Relaxed structures: F-43m GaN(100) on I23 Bi12SiO20(100)

10 cells of GaN(100) on 1 of Bi12SiO20(100), with [012] along [001]; the film is strained by +0.1% and +0.1% in the plane and −0.1% along its normal. The learned potential PET-MAD placed the film on the substrate, for up to three pairs of terminations. DFT then relaxed up to 6 Å on each side of the interface, with the rest of the substrate held and the rest of the film rigid, and the same atoms of each slab alone.

The interface (48 Bi, 90 Ga, 90 N, 80 O and 4 Si atoms), relaxed in r2SCAN+rVV10:
312
Lattice="10.0701 0 0 0 10.0701 0 0 0 56" pbc="T T F"
O 1.05 0.925 7.604
O 9.021 9.145 7.609
Bi 1.942 2.804 8.307
Bi 8.13 7.266 8.311
O 3.871 2.192 8.379
O 6.205 7.884 8.383
Si 0.003 10.068 8.423
Bi 8.55 3.182 8.696
Bi 1.527 6.895 8.699
O 6.724 2.287 8.871
O 3.35 7.792 8.872
O 9.204 1.03 9.394
O 0.873 9.037 9.398
O 2.469 4.995 9.514
O 7.609 5.076 9.516
Bi 3.289 0.095 10.024
Bi 5.146 3.193 9.96
Bi 4.928 6.878 9.959
Bi 6.779 9.98 10.021
O 1.922 2.064 10.313
O 8.147 8.005 10.318
O 9.557 3.497 10.629
O 0.516 6.58 10.631
O 4.959 1.317 10.899
O 5.113 8.755 10.897
O 6.861 3.217 11.549
O 3.216 6.858 11.542
Bi 0.151 1.693 11.565
Bi 8.045 4.952 11.588
Bi 2.028 5.126 11.586
Bi 9.917 8.382 11.564
O 7.594 0.161 11.981
O 2.476 9.911 11.983
O 4.025 4.117 12.421
O 6.045 5.954 12.424
Bi 6.794 1.828 13.215
O 1.341 2.559 13.227
O 8.729 7.511 13.227
Bi 3.276 8.242 13.215
Si 5.035 5.035 13.361
Bi 3.276 1.828 13.506
O 8.729 2.559 13.494
O 1.341 7.511 13.494
Bi 6.794 8.242 13.506
O 5.988 4.082 14.313
O 4.082 5.988 14.313
O 2.476 0.133 14.701
O 7.594 9.937 14.701
Bi 1.828 4.889 15.119
Bi 8.242 5.181 15.119
Bi 9.924 1.759 15.188
Bi 0.146 8.312 15.188
O 3.048 3.048 15.348
O 7.022 7.022 15.348
O 5.168 1.341 15.836
O 4.902 8.729 15.836
O 0.133 3.695 15.919
O 9.937 6.376 15.919
O 8.083 1.987 16.408
O 1.987 8.083 16.408
Bi 6.863 0.146 16.637
Bi 4.889 3.276 16.568
Bi 5.181 6.794 16.568
Bi 3.207 9.924 16.637
O 7.511 4.902 17.055
O 2.559 5.168 17.055
O 0.953 0.953 17.443
O 9.117 9.117 17.443
Bi 8.312 3.207 18.25
Bi 1.759 6.863 18.25
O 3.695 2.476 18.262
O 6.376 7.594 18.262
Si 0 0 18.395
O 6.376 2.476 18.529
Bi 1.759 3.207 18.541
Bi 8.311 6.863 18.541
O 3.695 7.594 18.529
O 9.117 0.953 19.348
O 0.953 9.117 19.348
O 2.559 4.902 19.736
O 7.511 5.168 19.736
Bi 3.207 0.146 20.154
Bi 5.181 3.276 20.223
Bi 4.889 6.794 20.223
Bi 6.863 9.924 20.154
O 1.987 1.987 20.383
O 8.083 8.083 20.383
O 9.937 3.695 20.871
O 0.133 6.376 20.871
O 4.902 1.341 20.955
O 5.168 8.729 20.955
O 7.022 3.048 21.443
O 3.048 7.022 21.443
Bi 0.146 1.759 21.603
Bi 9.924 8.311 21.603
Bi 8.242 4.889 21.672
Bi 1.828 5.181 21.672
O 7.551 0.085 22.097
O 2.462 9.925 22.063
O 6.051 5.939 22.427
O 4.02 4.178 22.451
Bi 6.8 1.822 23.225
O 8.754 7.504 23.231
Bi 3.191 8.24 23.224
O 1.236 2.509 23.338
Si 5.06 5.044 23.405
O 1.263 7.608 23.546
O 8.731 2.468 23.595
Bi 3.253 2.009 23.69
Bi 6.821 8.115 23.723
O 5.92 3.934 24.268
O 4.286 6.129 24.375
O 2.138 0.467 24.83
O 7.894 9.716 24.786
Bi 0.097 1.586 25.043
Bi 9.74 7.887 25.19
O 2.889 3.229 25.374
O 0.014 5.837 25.375
O 7.657 6.998 25.49
O 0.238 3.384 26.006
O 4.688 1.246 26.064
O 5.519 8.682 26.339
Bi 1.757 4.84 26.441
Bi 4.862 3.318 26.516
Bi 8.591 4.779 26.462
Bi 5.524 6.564 26.552
Bi 3.205 9.788 26.551
Bi 7.02 0.112 26.702
N 0.055 4.905 28.104
N 2.267 0.722 28.159
N 6.187 2.886 28.22
O 3.132 3.815 28.231
N 4.081 6.817 28.164
O 1.074 7.889 28.208
N 8.065 9.003 28.152
O 9.161 1.83 28.253
O 7.141 5.909 28.263
Ga 2.607 2.248 29.199
Ga 9.695 3.324 29.186
Ga 0.55 6.427 29.195
Ga 7.68 7.489 29.2
Ga 1.565 9.357 29.212
Ga 8.725 0.349 29.252
Ga 6.661 4.38 29.308
Ga 3.605 5.347 29.285
Ga 4.501 8.069 29.444
Ga 5.773 1.652 29.499
N 1.135 2.831 30.34
N 7.184 0.84 30.442
N 4.121 1.833 30.407
N 8.195 3.877 30.383
N 5.125 4.867 30.42
N 2.069 5.855 30.359
N 9.133 6.915 30.367
N 6.14 7.897 30.386
N 3.095 8.868 30.413
N 0.121 9.896 30.403
Ga 3.622 0.309 31.514
Ga 0.622 1.341 31.486
Ga 7.704 2.388 31.536
Ga 4.614 3.372 31.549
Ga 1.592 4.343 31.473
Ga 8.674 5.394 31.482
Ga 5.648 6.363 31.54
Ga 2.57 7.339 31.526
Ga 9.659 8.398 31.499
Ga 6.642 9.403 31.523
N 2.119 0.833 32.627
N 9.192 1.847 32.634
N 6.149 2.856 32.633
N 3.098 3.858 32.632
N 0.101 4.866 32.617
N 7.162 5.876 32.631
N 4.116 6.873 32.631
N 1.089 7.881 32.636
N 8.153 8.896 32.633
N 5.131 9.896 32.636
Ga 8.663 0.337 33.746
Ga 5.64 1.341 33.749
Ga 2.612 2.34 33.749
Ga 9.673 3.364 33.748
Ga 0.598 6.367 33.749
Ga 1.607 9.395 33.746
Ga 6.65 4.367 33.753
Ga 3.617 5.364 33.754
Ga 7.656 7.389 33.751
Ga 4.626 8.385 33.751
N 7.148 0.837 34.867
N 4.127 1.844 34.867
N 1.106 2.851 34.867
N 8.155 3.858 34.867
N 5.134 4.865 34.867
N 2.113 5.872 34.867
N 9.162 6.879 34.867
N 6.141 7.886 34.867
N 3.12 8.893 34.867
N 0.099 9.9 34.867
Ga 3.624 0.333 35.989
Ga 0.603 1.34 35.989
Ga 7.652 2.347 35.989
Ga 4.631 3.354 35.989
Ga 1.61 4.361 35.989
Ga 8.659 5.368 35.989
Ga 5.638 6.375 35.989
Ga 2.617 7.383 35.989
Ga 9.666 8.389 35.989
Ga 6.645 9.396 35.989
N 2.113 0.837 37.112
N 9.162 1.844 37.112
N 6.141 2.851 37.112
N 3.12 3.858 37.112
N 0.099 4.865 37.112
N 7.148 5.872 37.112
N 4.127 6.879 37.112
N 1.106 7.886 37.112
N 8.155 8.893 37.112
N 5.134 9.9 37.112
Ga 8.659 0.333 38.234
Ga 5.638 1.34 38.234
Ga 2.617 2.347 38.234
Ga 9.666 3.354 38.234
Ga 6.645 4.361 38.234
Ga 3.624 5.368 38.234
Ga 0.603 6.375 38.234
Ga 7.652 7.383 38.234
Ga 4.631 8.389 38.234
Ga 1.61 9.396 38.234
N 7.148 0.837 39.357
N 4.127 1.844 39.357
N 1.106 2.851 39.357
N 8.155 3.858 39.357
N 5.134 4.865 39.357
N 2.113 5.872 39.357
N 9.162 6.879 39.357
N 6.141 7.886 39.357
N 3.12 8.893 39.357
N 0.099 9.9 39.357
Ga 3.624 0.333 40.479
Ga 0.603 1.34 40.479
Ga 7.652 2.347 40.479
Ga 4.631 3.354 40.479
Ga 1.61 4.361 40.479
Ga 8.659 5.368 40.479
Ga 5.638 6.375 40.479
Ga 2.617 7.383 40.479
Ga 9.666 8.389 40.479
Ga 6.645 9.396 40.479
N 2.113 0.837 41.602
N 9.162 1.844 41.602
N 6.141 2.851 41.602
N 3.12 3.858 41.602
N 0.099 4.865 41.602
N 7.148 5.872 41.602
N 4.127 6.879 41.602
N 1.106 7.886 41.602
N 8.155 8.893 41.602
N 5.134 9.9 41.602
Ga 8.659 0.333 42.725
Ga 5.638 1.34 42.725
Ga 2.617 2.347 42.725
Ga 9.666 3.354 42.725
Ga 6.645 4.361 42.725
Ga 3.624 5.368 42.725
Ga 0.603 6.375 42.725
Ga 7.652 7.383 42.725
Ga 4.631 8.389 42.725
Ga 1.61 9.396 42.725
N 7.149 0.839 43.843
N 1.107 2.853 43.843
N 5.135 4.867 43.843
N 9.162 6.881 43.843
N 3.12 8.895 43.843
N 4.127 1.844 43.857
N 8.155 3.858 43.857
N 2.113 5.872 43.857
N 6.141 7.886 43.857
N 0.099 9.9 43.857
Ga 3.619 0.318 44.963
Ga 0.608 1.358 44.957
Ga 7.647 2.332 44.963
Ga 4.636 3.372 44.957
Ga 1.605 4.346 44.963
Ga 8.664 5.386 44.957
Ga 5.633 6.36 44.963
Ga 2.622 7.4 44.957
Ga 9.661 8.374 44.963
Ga 6.65 9.414 44.957
N 2.11 0.844 46.093
N 9.168 1.848 46.093
N 6.138 2.857 46.093
N 3.126 3.862 46.093
N 0.096 4.872 46.093
N 7.154 5.876 46.093
N 4.123 6.885 46.093
N 1.112 7.89 46.093
N 8.152 8.899 46.093
N 5.14 9.904 46.093
Ga 8.913 0.261 47.195
Ga 5.389 1.435 47.196
Ga 2.871 2.274 47.195
Ga 9.417 3.449 47.196
Ga 6.899 4.288 47.195
Ga 3.375 5.463 47.196
Ga 0.857 6.303 47.195
Ga 7.403 7.477 47.196
Ga 4.885 8.317 47.195
Ga 1.361 9.491 47.196
N 4.102 1.774 48.409
N 8.13 3.788 48.409
N 2.088 5.802 48.409
N 6.116 7.816 48.409
N 0.074 9.83 48.409

The strained slab of F-43m GaN(100) alone (90 Ga and 90 N atoms), relaxed in r2SCAN+rVV10:
180
Lattice="10.0701 0 0 0 10.0701 0 0 0 33.6" pbc="T T F"
N 2.001 0.872 6.628
N 6.031 2.886 6.628
N 10.042 4.905 6.63
N 4.005 6.918 6.629
N 8.039 8.929 6.629
Ga 8.576 0.077 7.833
Ga 5.725 1.591 7.832
Ga 2.535 2.09 7.833
Ga 9.752 3.605 7.833
Ga 6.564 4.105 7.833
Ga 3.711 5.62 7.833
Ga 0.52 6.119 7.833
Ga 7.74 7.632 7.832
Ga 4.549 8.133 7.833
Ga 1.697 9.646 7.832
N 7.148 0.844 8.948
N 4.122 1.835 8.948
N 1.107 2.859 8.947
N 8.15 3.848 8.95
N 5.135 4.872 8.947
N 2.108 5.862 8.948
N 9.163 6.887 8.949
N 6.136 7.876 8.947
N 3.121 8.9 8.948
N 0.094 9.891 8.947
Ga 3.631 0.329 10.075
Ga 0.583 1.345 10.061
Ga 7.659 2.343 10.076
Ga 4.612 3.359 10.061
Ga 1.616 4.357 10.075
Ga 8.64 5.373 10.062
Ga 5.645 6.371 10.075
Ga 2.597 7.387 10.061
Ga 9.673 8.386 10.075
Ga 6.625 9.4 10.061
N 2.104 0.838 11.187
N 9.159 1.843 11.195
N 6.132 2.852 11.187
N 3.117 3.857 11.195
N 0.09 4.866 11.187
N 7.145 5.871 11.195
N 4.118 6.88 11.187
N 1.103 7.885 11.195
N 8.146 8.894 11.187
N 5.131 9.899 11.195
Ga 8.65 0.328 12.306
Ga 5.633 1.345 12.306
Ga 2.608 2.343 12.306
Ga 9.661 3.359 12.306
Ga 6.636 4.356 12.306
Ga 3.619 5.373 12.306
Ga 0.594 6.371 12.306
Ga 7.647 7.388 12.306
Ga 4.622 8.384 12.306
Ga 1.605 9.402 12.306
N 7.141 0.837 13.425
N 4.12 1.844 13.425
N 1.099 2.851 13.425
N 8.148 3.858 13.425
N 5.127 4.865 13.425
N 2.106 5.872 13.425
N 9.155 6.879 13.425
N 6.134 7.886 13.425
N 3.113 8.893 13.425
N 0.092 9.9 13.425
Ga 3.617 0.333 14.547
Ga 0.596 1.34 14.547
Ga 7.645 2.347 14.547
Ga 4.624 3.354 14.547
Ga 1.603 4.361 14.547
Ga 8.652 5.368 14.547
Ga 5.631 6.375 14.547
Ga 2.61 7.382 14.547
Ga 9.659 8.389 14.547
Ga 6.638 9.396 14.547
N 2.106 0.837 15.67
N 9.155 1.844 15.67
N 6.134 2.851 15.67
N 3.113 3.858 15.67
N 0.092 4.865 15.67
N 7.141 5.872 15.67
N 4.12 6.879 15.67
N 1.099 7.886 15.67
N 8.148 8.893 15.67
N 5.127 9.9 15.67
Ga 8.652 0.333 16.793
Ga 5.631 1.34 16.793
Ga 2.61 2.347 16.793
Ga 9.659 3.354 16.793
Ga 6.638 4.361 16.793
Ga 3.617 5.368 16.793
Ga 0.596 6.375 16.793
Ga 7.645 7.382 16.793
Ga 4.624 8.389 16.793
Ga 1.603 9.396 16.793
N 7.141 0.837 17.915
N 4.12 1.844 17.915
N 1.099 2.851 17.915
N 8.148 3.858 17.915
N 5.127 4.865 17.915
N 2.106 5.872 17.915
N 9.155 6.879 17.915
N 6.134 7.886 17.915
N 3.113 8.893 17.915
N 0.092 9.9 17.915
Ga 3.617 0.333 19.038
Ga 0.596 1.34 19.038
Ga 7.645 2.347 19.038
Ga 4.624 3.354 19.038
Ga 1.603 4.361 19.038
Ga 8.652 5.368 19.038
Ga 5.631 6.375 19.038
Ga 2.61 7.382 19.038
Ga 9.659 8.389 19.038
Ga 6.638 9.396 19.038
N 2.106 0.837 20.16
N 9.155 1.844 20.16
N 6.134 2.851 20.16
N 3.113 3.858 20.16
N 0.092 4.865 20.16
N 7.141 5.872 20.16
N 4.12 6.879 20.16
N 1.099 7.886 20.16
N 8.148 8.893 20.16
N 5.127 9.9 20.16
Ga 8.652 0.333 21.283
Ga 5.631 1.34 21.283
Ga 2.61 2.347 21.283
Ga 9.659 3.354 21.283
Ga 6.638 4.361 21.283
Ga 3.617 5.368 21.283
Ga 0.596 6.375 21.283
Ga 7.645 7.382 21.283
Ga 4.624 8.389 21.283
Ga 1.603 9.396 21.283
N 7.141 0.839 22.402
N 4.12 1.844 22.416
N 1.099 2.853 22.402
N 8.148 3.858 22.416
N 5.127 4.867 22.402
N 2.106 5.872 22.416
N 9.155 6.881 22.402
N 6.134 7.886 22.416
N 3.113 8.895 22.402
N 0.092 9.9 22.416
Ga 3.612 0.318 23.521
Ga 0.6 1.358 23.515
Ga 7.64 2.332 23.521
Ga 4.628 3.372 23.515
Ga 1.598 4.346 23.521
Ga 8.656 5.386 23.515
Ga 5.626 6.36 23.521
Ga 2.614 7.4 23.515
Ga 9.654 8.374 23.521
Ga 6.643 9.414 23.515
N 2.102 0.843 24.652
N 9.161 1.848 24.652
N 6.13 2.857 24.652
N 3.119 3.862 24.652
N 0.088 4.871 24.652
N 7.146 5.876 24.652
N 4.116 6.885 24.652
N 1.104 7.89 24.652
N 8.144 8.899 24.652
N 5.133 9.904 24.652
Ga 8.905 0.26 25.753
Ga 5.382 1.435 25.755
Ga 2.863 2.274 25.753
Ga 9.41 3.449 25.755
Ga 6.891 4.288 25.753
Ga 3.368 5.463 25.755
Ga 0.849 6.302 25.753
Ga 7.396 7.477 25.755
Ga 4.877 8.316 25.753
Ga 1.354 9.491 25.755
N 4.095 1.774 26.967
N 8.123 3.788 26.967
N 2.081 5.802 26.967
N 6.109 7.816 26.967
N 0.067 9.83 26.967

The interface (48 Bi, 90 Ga, 90 N, 80 O and 4 Si atoms), relaxed in r2SCAN+rVV10:
312
Lattice="10.0701 0 0 0 10.0701 0 0 0 53.76" pbc="T T F"
O 1.05 0.925 6.826
O 9.021 9.145 6.83
Bi 1.942 2.804 7.529
Bi 8.13 7.266 7.533
O 3.871 2.192 7.601
O 6.205 7.884 7.604
Si 0.003 10.068 7.645
Bi 8.55 3.182 7.918
Bi 1.527 6.895 7.921
O 6.724 2.287 8.093
O 3.35 7.792 8.094
O 9.204 1.03 8.616
O 0.873 9.037 8.62
O 2.469 4.995 8.736
O 7.609 5.076 8.738
Bi 3.289 0.095 9.245
Bi 5.146 3.193 9.182
Bi 4.928 6.878 9.181
Bi 6.779 9.98 9.243
O 1.922 2.064 9.535
O 8.147 8.005 9.54
O 9.557 3.497 9.851
O 0.516 6.58 9.853
O 4.959 1.317 10.12
O 5.113 8.755 10.119
Bi 0.151 1.693 10.787
O 6.861 3.217 10.771
Bi 8.045 4.952 10.81
Bi 2.028 5.126 10.807
O 3.216 6.858 10.764
Bi 9.917 8.382 10.786
O 7.594 0.161 11.203
O 2.476 9.911 11.205
O 4.025 4.117 11.643
O 6.045 5.954 11.646
Bi 6.794 1.828 12.437
O 1.341 2.559 12.449
O 8.729 7.511 12.449
Bi 3.276 8.242 12.437
Si 5.035 5.035 12.582
Bi 3.276 1.828 12.728
O 8.729 2.559 12.715
O 1.341 7.511 12.715
Bi 6.794 8.242 12.728
O 5.988 4.082 13.535
O 4.082 5.988 13.535
O 2.476 0.133 13.923
O 7.594 9.937 13.923
Bi 1.828 4.889 14.341
Bi 8.242 5.181 14.341
Bi 9.924 1.759 14.41
Bi 0.146 8.312 14.41
O 3.048 3.048 14.569
O 7.022 7.022 14.569
O 5.168 1.341 15.058
O 0.133 3.695 15.141
O 9.937 6.376 15.141
O 4.902 8.729 15.058
O 8.083 1.987 15.63
O 1.987 8.083 15.63
Bi 4.889 3.276 15.79
Bi 5.181 6.794 15.79
Bi 6.863 0.146 15.859
Bi 3.207 9.924 15.859
O 7.511 4.902 16.277
O 2.559 5.168 16.277
O 0.953 0.953 16.665
O 9.117 9.117 16.665
O 3.695 2.476 17.484
Bi 8.312 3.207 17.471
Bi 1.759 6.863 17.471
O 6.376 7.594 17.484
Si 0 0 17.617
O 6.376 2.476 17.75
Bi 1.759 3.207 17.763
Bi 8.311 6.863 17.763
O 3.695 7.594 17.75
O 9.117 0.953 18.57
O 0.953 9.117 18.57
O 2.559 4.902 18.958
O 7.511 5.168 18.958
Bi 3.207 0.146 19.376
Bi 5.181 3.276 19.445
Bi 4.889 6.794 19.445
Bi 6.863 9.924 19.376
O 1.987 1.987 19.604
O 8.083 8.083 19.604
O 9.937 3.695 20.093
O 0.133 6.376 20.093
O 4.902 1.341 20.176
O 5.168 8.729 20.176
O 7.022 3.048 20.665
O 3.048 7.022 20.665
Bi 0.146 1.759 20.825
Bi 9.924 8.311 20.825
Bi 8.242 4.889 20.894
Bi 1.828 5.181 20.894
O 7.67 0.255 21.256
O 2.604 9.91 21.389
O 4.145 3.888 21.576
O 5.691 6.113 21.798
Bi 6.888 1.858 22.519
O 1.434 2.341 22.59
O 8.753 2.813 22.621
Si 4.842 4.952 22.588
O 8.735 7.673 22.615
Bi 3.391 7.847 22.613
O 1.358 7.375 22.783
Bi 3.164 1.234 22.915
Bi 6.878 8.581 23.034
O 3.567 5.711 23.366
O 5.864 4.169 23.621
O 7.93 0.185 23.947
O 2.312 9.825 24.14
O 0.288 4.613 24.166
Bi 0.236 8.637 24.175
Bi 7.691 5.187 24.28
Bi 0.042 2.58 24.371
O 6.757 7.191 24.61
Bi 2.049 5.301 25.246
O 8.068 3.222 25.53
O 0.72 7.176 25.724
O 1.91 2.953 25.788
O 5.985 0.409 25.943
O 8.867 8.801 26.14
Bi 8.148 0.731 26.214
O 4.326 4.775 26.207
O 3.619 7.4 26.272
O 7.414 5.487 26.388
Bi 4.842 2.849 26.689
Bi 6.742 7.349 26.934
Bi 2.713 9.131 26.869
Ga 7.979 3.938 27.286
Ga 9.896 7.771 27.311
Ga 1.692 2.22 27.428
Ga 3.885 6 27.508
Ga 5.742 9.896 27.622
N 0.319 1.356 28.297
N 6.388 3.324 28.28
N 3.35 2.386 28.355
N 9.402 4.308 28.385
N 2.345 5.41 28.368
N 8.433 7.326 28.441
N 1.28 8.389 28.385
N 7.337 0.271 28.451
N 5.415 6.41 28.522
N 4.226 9.388 28.512
Ga 6.887 1.847 29.501
Ga 9.866 2.845 29.469
Ga 2.818 3.951 29.496
Ga 5.897 4.828 29.504
Ga 8.909 5.767 29.489
Ga 1.803 6.836 29.491
Ga 0.792 9.961 29.462
Ga 3.787 0.918 29.581
Ga 4.83 7.86 29.645
Ga 7.934 8.863 29.554
N 2.298 0.345 30.642
N 5.354 1.354 30.627
N 8.374 2.321 30.638
N 1.329 3.351 30.621
N 4.366 4.35 30.626
N 7.378 5.331 30.648
N 0.31 6.361 30.639
N 9.417 9.403 30.642
N 3.295 7.377 30.674
N 6.385 8.39 30.663
Ga 0.821 4.852 31.748
Ga 9.896 7.868 31.75
Ga 8.881 0.828 31.762
Ga 1.812 1.862 31.759
Ga 4.849 2.856 31.764
Ga 7.88 3.834 31.762
Ga 3.839 5.854 31.762
Ga 6.877 6.847 31.758
Ga 2.812 8.901 31.765
Ga 5.862 9.906 31.762
N 7.369 0.327 32.881
N 0.316 1.335 32.883
N 3.338 2.339 32.876
N 6.362 3.343 32.882
N 9.385 4.349 32.88
N 2.331 5.355 32.879
N 5.353 6.366 32.876
N 8.379 7.375 32.874
N 1.319 8.382 32.885
N 4.344 9.393 32.87
Ga 3.843 0.828 33.996
Ga 6.864 1.835 33.996
Ga 9.885 2.842 33.996
Ga 2.836 3.849 33.996
Ga 5.857 4.856 33.996
Ga 8.878 5.863 33.996
Ga 1.829 6.87 33.996
Ga 4.85 7.877 33.996
Ga 7.871 8.884 33.996
Ga 0.822 9.891 33.996
N 2.332 0.325 35.118
N 5.353 1.332 35.118
N 8.374 2.339 35.118
N 1.325 3.346 35.118
N 4.346 4.353 35.118
N 7.367 5.36 35.118
N 0.318 6.367 35.118
N 3.339 7.374 35.118
N 6.36 8.381 35.118
N 9.381 9.388 35.118
Ga 8.878 0.828 36.241
Ga 1.829 1.835 36.241
Ga 4.85 2.842 36.241
Ga 7.871 3.849 36.241
Ga 0.822 4.856 36.241
Ga 3.843 5.863 36.241
Ga 6.864 6.87 36.241
Ga 9.885 7.877 36.241
Ga 2.836 8.884 36.241
Ga 5.857 9.891 36.241
N 7.367 0.325 37.364
N 0.318 1.332 37.364
N 3.339 2.339 37.364
N 6.36 3.346 37.364
N 9.381 4.353 37.364
N 2.332 5.36 37.364
N 5.353 6.367 37.364
N 8.374 7.374 37.364
N 1.325 8.381 37.364
N 4.346 9.388 37.364
Ga 3.843 0.828 38.486
Ga 6.864 1.835 38.486
Ga 9.885 2.842 38.486
Ga 2.836 3.849 38.486
Ga 5.857 4.856 38.486
Ga 8.878 5.863 38.486
Ga 1.829 6.87 38.486
Ga 4.85 7.877 38.486
Ga 7.871 8.884 38.486
Ga 0.822 9.891 38.486
N 2.332 0.325 39.609
N 5.353 1.332 39.609
N 8.374 2.339 39.609
N 1.325 3.346 39.609
N 4.346 4.353 39.609
N 7.367 5.36 39.609
N 0.318 6.367 39.609
N 3.339 7.374 39.609
N 6.36 8.381 39.609
N 9.381 9.388 39.609
Ga 8.878 0.828 40.731
Ga 1.829 1.835 40.731
Ga 4.85 2.842 40.731
Ga 7.871 3.849 40.731
Ga 0.822 4.856 40.731
Ga 3.843 5.863 40.731
Ga 6.864 6.87 40.731
Ga 9.885 7.877 40.731
Ga 2.836 8.884 40.731
Ga 5.857 9.891 40.731
N 7.367 0.325 41.854
N 0.318 1.332 41.854
N 3.339 2.339 41.854
N 6.36 3.346 41.854
N 9.381 4.353 41.854
N 2.332 5.36 41.854
N 5.353 6.367 41.854
N 8.374 7.374 41.854
N 1.325 8.381 41.854
N 4.346 9.388 41.854
Ga 3.843 0.829 42.97
Ga 6.864 1.836 42.967
Ga 9.885 2.843 42.97
Ga 2.836 3.85 42.967
Ga 5.857 4.857 42.97
Ga 8.878 5.864 42.967
Ga 1.829 6.871 42.97
Ga 4.85 7.878 42.967
Ga 7.871 8.885 42.97
Ga 0.822 9.892 42.967
N 2.328 0.324 44.086
N 5.359 1.336 44.086
N 8.37 2.338 44.086
N 1.331 3.35 44.086
N 4.342 4.352 44.086
N 7.373 5.364 44.086
N 0.314 6.366 44.086
N 3.345 7.378 44.086
N 6.356 8.38 44.086
N 9.387 9.392 44.086
Ga 8.879 0.831 45.213
Ga 1.829 1.837 45.212
Ga 4.851 2.845 45.213
Ga 7.871 3.851 45.212
Ga 0.823 4.859 45.213
Ga 3.844 5.865 45.212
Ga 6.865 6.873 45.213
Ga 9.886 7.879 45.212
Ga 2.837 8.887 45.213
Ga 5.857 9.893 45.212
N 7.344 0.398 46.338
N 0.344 1.262 46.341
N 3.316 2.412 46.338
N 6.386 3.276 46.341
N 9.358 4.426 46.338
N 2.358 5.29 46.341
N 5.33 6.44 46.338
N 8.4 7.304 46.341
N 1.302 8.454 46.338
N 4.372 9.318 46.341
Ga 3.845 0.832 46.903
Ga 9.887 2.846 46.903
Ga 5.859 4.86 46.903
Ga 1.831 6.874 46.903
Ga 7.873 8.888 46.903
